Relaxed surfaces of LiIn7SGe7O28 (P1)

Miller indices refer to the conventional cell with roughly a = 6.9 Å, b = 6.9 Å, c = 13.3 Å, alpha = 109.4°, beta = 109.4°, gamma = 79.5°. A slab's termination, or an adsorbate's site, needn't be the most stable one. Unless it was free, the lattice is the bulk crystal's, which may come from another functional.

A (001) slab (7 Ge, 7 In, 1 Li, 28 O and 1 S atoms), relaxed in r2SCAN with the first 18 atoms held:
44
Lattice="6.8865 0 0 -1.2598 6.7795 0 0 0 25.6236" pbc="T T F"
Ge 6.451 0.383 10.865
In -0.497 3.834 10.984
In 1.733 6.461 11
Ge 2.979 3.245 11.061
O 1.613 4.322 11.308
O 2.617 1.652 11.724
O 4.428 3.892 11.824
O 6.665 0.402 12.587
O -0.25 3.924 13.158
O 1.624 6.238 13.172
Ge 1.196 4.657 13.844
In 2.503 1.393 13.926
O 2.54 3.532 13.964
In 4.684 3.979 14.029
O 4.652 1.781 14.051
Ge 5.987 0.634 14.191
O 4.322 5.86 14.841
O 0.582 1.355 14.921
O 3.671 4.543 7.064
O 1.854 2.273 7.157
O 4.755 1.758 7.373
O 6.856 0.01 7.741
Ge 3.375 2.937 7.67
In -0.046 2.188 7.899
In 3.464 6.392 7.922
Ge -0.102 5.801 8.523
O -0.404 4.107 8.681
O 1.515 6.39 8.712
O 3.492 3.024 9.425
O -0.1 1.92 10.095
O 3.718 6.525 10.152
O -0.404 6.032 10.372
O 0.47 5.134 15.332
O 2.931 1.592 16.187
O 4.487 3.499 16.207
O 5.306 1.264 16.73
S 4.156 2.212 16.916
Li 4.143 5.642 16.941
In 0.767 1.517 17.076
Ge 0.745 5.095 17.12
O 2.354 5.553 17.462
O -0.51 6.296 17.545
O 0.419 3.433 17.605
O 3.798 2.427 18.278

A (01-2) slab (14 Ge, 14 In, 2 Li, 56 O and 2 S atoms), relaxed in r2SCAN with the first 32 atoms held:
88
Lattice="6.8955 0 0 1.8471 15.5068 0 0 0 24.19" pbc="T T F"
S 4.813 10.325 10.576
Ge 3.908 2.635 10.712
Ge 1.85 14.326 10.663
Ge 0.936 6.707 10.778
Li 1.397 9.833 10.915
In 0.504 2.181 11.076
In 4.345 6.059 11.121
In 5.298 13.826 11.143
O 3.566 10.458 11.346
O 5.947 9.946 11.448
O 3.202 13.525 11.449
O 2.28 5.871 11.54
O 2.437 2.761 11.622
O 6.27 6.668 11.624
O 7.27 14.395 11.638
O 5.276 2.251 11.789
O 1.238 8.22 12.401
O 0.409 0.557 12.543
O 7.171 3.794 12.604
O 4.109 7.719 12.625
O 8.134 11.465 12.575
O 4.302 4.599 12.677
O 5.065 15.426 12.664
O 5.31 12.342 12.751
In 6.103 8.251 13.025
In 5.223 0.472 13.131
In 3.155 12.085 13.1
In 2.185 4.502 13.186
Ge 5.6 3.677 13.321
Ge 2.557 7.748 13.475
Ge 6.681 11.535 13.514
Ge 1.718 0.021 13.586
O 6.906 12.234 7.124
O 6.049 4.48 7.214
O 3.139 8.51 7.19
O 2.197 0.59 7.315
O 3.073 12.31 7.322
O 5.193 0.536 7.423
O 6.135 8.436 7.365
O 2.177 4.519 7.459
In 5.022 12.472 7.84
In 4.154 4.773 7.95
In 0.256 0.889 7.977
In 1.212 8.769 7.99
Ge 4.584 8.14 8.056
Ge 1.491 12.132 8.111
Ge 3.659 0.315 8.238
Ge 0.598 4.399 8.237
O 1.393 10.605 8.932
O 0.457 2.765 8.989
O 4.353 6.643 8.957
O 5.251 14.209 9.02
O 8.215 13.488 9.224
O 7.284 5.538 9.523
O 4.585 9.294 9.543
O 3.73 1.226 9.734
O 4.338 4.12 9.916
O 1.424 8.092 9.875
O 5.167 11.613 9.892
O 0.478 0.348 9.968
O 6.152 9.989 14.177
O 3.064 13.953 14.164
O 5.245 2.325 14.336
O 2.192 6.303 14.33
O 2.835 9.195 14.406
O 6.207 5.075 14.588
O 7.061 12.37 15.01
O 2.051 0.772 15.09
O 2.276 3.689 15.116
O 6.129 7.456 15.119
O 7.107 15.351 15.17
O 3.259 11.609 15.28
S 5.958 6.018 15.74
Li 2.665 5.446 15.931
Ge 2.963 9.983 15.954
Ge 6.932 13.79 16.047
Ge 2.05 2.255 16.08
O 4.591 5.892 16.206
In 6.368 9.457 16.201
In 3.387 13.519 16.207
In 5.422 1.709 16.332
O 6.981 5.878 16.737
O 0.458 2.16 16.849
O 4.434 9.578 16.844
O 1.41 9.75 16.772
O 5.346 13.742 16.79
O 3.528 2.056 17.036
O 8.402 13.784 17.015

A (01-1) slab (14 Ge, 14 In, 2 Li, 56 O and 2 S atoms), relaxed in r2SCAN with the first 42 atoms held:
88
Lattice="6.8955 0 0 3.1053 12.3695 0 0 0 29.0961" pbc="T T F"
O 2.015 0.576 11.447
In 2.193 3.085 11.644
O 4.165 3.81 11.851
O 6.992 2.942 12.048
O 6.046 5.705 11.966
O 4.685 10.659 12.116
O 1.96 5.178 12.346
In 3.965 5.877 12.535
S 4.813 12.042 12.611
O 4.043 8.066 12.866
O 8.245 9.662 12.871
Ge 7.355 5.66 13.137
Li 8.293 11.74 13.126
O 0.461 0.119 13.252
O 5.947 12.067 13.561
O 2.204 2.421 13.728
O 5.029 1.551 13.94
O 7.344 7.198 13.858
In 6.945 2.335 14.153
Ge 7.831 8.849 14.324
O 6.983 4.537 14.442
O 4.268 6.104 14.592
Ge 3.576 2.012 14.761
In 4.345 8.407 14.909
O 6.27 9.171 15.107
O 8.133 10.907 15.155
O 2.28 8.414 15.368
O 4.109 10.547 15.569
In 6.103 11.199 15.707
O 3.928 3.41 15.765
Ge 3.908 5.131 15.986
O 3.137 0.91 16.118
O 7.356 2.704 16.219
Ge 9.453 10.933 16.327
In 7.399 4.874 16.508
O 6.357 0.283 16.649
O 2.437 5.63 16.757
O 4.302 7.742 16.936
O 5.276 5.238 17.124
O 7.171 6.981 17.21
In 2.185 7.869 17.438
Ge 6.899 1.653 17.555
O 7.633 3.319 7.333
O 3.752 3.338 7.386
In 5.693 3.259 8.026
Ge 2.236 3.632 8.22
O 4.313 6.997 8.231
O 3.733 0.144 8.663
O 6.755 0.175 8.771
O 2.226 5.149 9.085
Ge 2.861 6.804 9.211
In 1.811 0.456 9.268
O 8.127 7.555 9.511
Ge 5.207 0.317 9.64
O 2.057 2.524 9.628
O 5.992 4.625 9.607
In 5.974 6.777 9.677
O 5.322 2.153 9.902
O 3.122 9.437 10.241
O 5.955 8.694 10.639
O 3.88 6.895 10.7
In 8.018 9.45 10.85
O 8.098 11.615 10.977
Ge 5.703 3.594 11.053
Ge 4.306 8.831 11.323
O 9.07 9.99 17.699
O 6.048 10.719 17.821
Ge 5.576 7.025 17.929
In 3.281 1.925 18.003
O 5.388 2.206 18.353
O 7.521 4.294 18.491
O 1.382 1.372 18.557
O 5.902 8.622 19.13
S 5.837 10.215 19.196
O 3.244 3.425 19.443
In 5.549 4.037 19.494
O 5.36 6.175 19.505
O 2.42 8.051 19.474
Li 2.641 9.97 19.496
O 4.507 10.522 19.684
Ge 1.625 4.141 19.96
O 6.912 10.597 20.073
O 2.417 5.475 20.747
O 7.102 3.63 20.882
Ge 2.277 7.211 20.987
In 5.664 7.552 21.11
O 7.592 7.539 21.723
O 3.775 7.645 21.852

A (010) slab (14 Ge, 14 In, 2 Li, 56 O and 2 S atoms), relaxed in r2SCAN with the first 40 atoms held:
88
Lattice="6.8955 0 0 -2.5321 12.5391 0 0 0 27.9713" pbc="T T F"
O 6.286 2.806 11.608
O 1.667 9.244 11.61
In 4.256 3.344 11.926
Ge 5.984 0.618 11.976
O 0.719 5.076 11.968
Ge 1.261 6.717 12.024
In -0.414 9.688 12.005
O 2.262 2.717 12.149
O 4.476 8.993 12.21
O 2.965 11.507 12.442
O 4.423 1.302 12.474
O -0.214 7.568 12.504
Ge 0.71 3.442 12.593
Ge 2.976 9.818 12.632
In 2.497 0.547 12.705
In 4.709 6.843 12.706
O 0.433 0.793 13.093
O 2.613 6.932 13.126
O -0.111 10.958 13.64
O 4.531 4.601 13.85
O 0.402 3.381 14.286
O 2.604 9.543 14.332
O 2.455 1.041 14.781
O 4.721 7.367 14.83
In 0.338 1.412 15.142
In 2.566 7.516 15.237
S 4.224 4.44 15.315
Ge -0.472 10.857 15.337
O 5.323 0.536 15.413
O 0.65 6.736 15.465
O 4.096 3.002 15.617
O 2.977 5.155 15.628
O -1.942 11.686 15.733
Ge 3.753 1.07 15.905
Li 0.808 4.452 15.912
Ge -0.803 7.558 15.924
In 3.02 10.911 15.916
O -0.452 9.275 16.049
O 5.358 4.958 16.112
O 0.897 11.544 16.251
O 3.367 2.241 7.493
O 0.017 8.242 7.857
O -1.327 11.695 8.295
O 3.319 5.402 8.546
O 3.804 9.322 8.705
Ge -1.421 8.592 8.803
S 3.074 2.283 8.883
O 1.595 10.988 8.961
O -0.621 4.677 9.055
In 3.684 11.427 9.077
O 1.745 2.949 9.192
In 1.398 5.096 9.259
In 1.566 8.84 9.304
Ge -0.029 11.637 9.444
O 3.016 0.925 9.523
Ge 4.769 5.51 9.506
Li 6.316 2.566 9.666
O 4.149 2.966 9.684
O 5.137 7.208 9.801
O -0.5 9.661 9.899
O 6.239 0.563 10.231
O 1.592 6.932 10.276
O -0.371 11.734 11.165
O 4.367 5.295 11.252
O 0.962 2.627 16.66
O 3.087 8.929 16.713
O 3.562 1.189 17.672
O -1.226 7.343 17.653
O 0.771 4.732 17.906
O 3.029 11.088 17.99
O 2.032 7.187 18.139
O -0.139 1.037 18.3
Ge 0.431 2.738 18.319
Ge 2.558 8.847 18.409
In 5.742 5.504 18.742
In -1.115 9.221 18.688
In 1.045 11.792 18.743
In 3.607 2.958 18.841
O 5.643 3.397 18.846
O 0.962 9.633 18.858
Ge 1.75 5.715 19.026
O 3.45 5.068 19.144
O -1.232 11.324 19.139
Ge 3.985 12.096 19.119
O 1.72 2.713 19.534
O 3.919 8.897 19.501
O 0.397 6.052 20.113
O 2.567 12.293 20.173
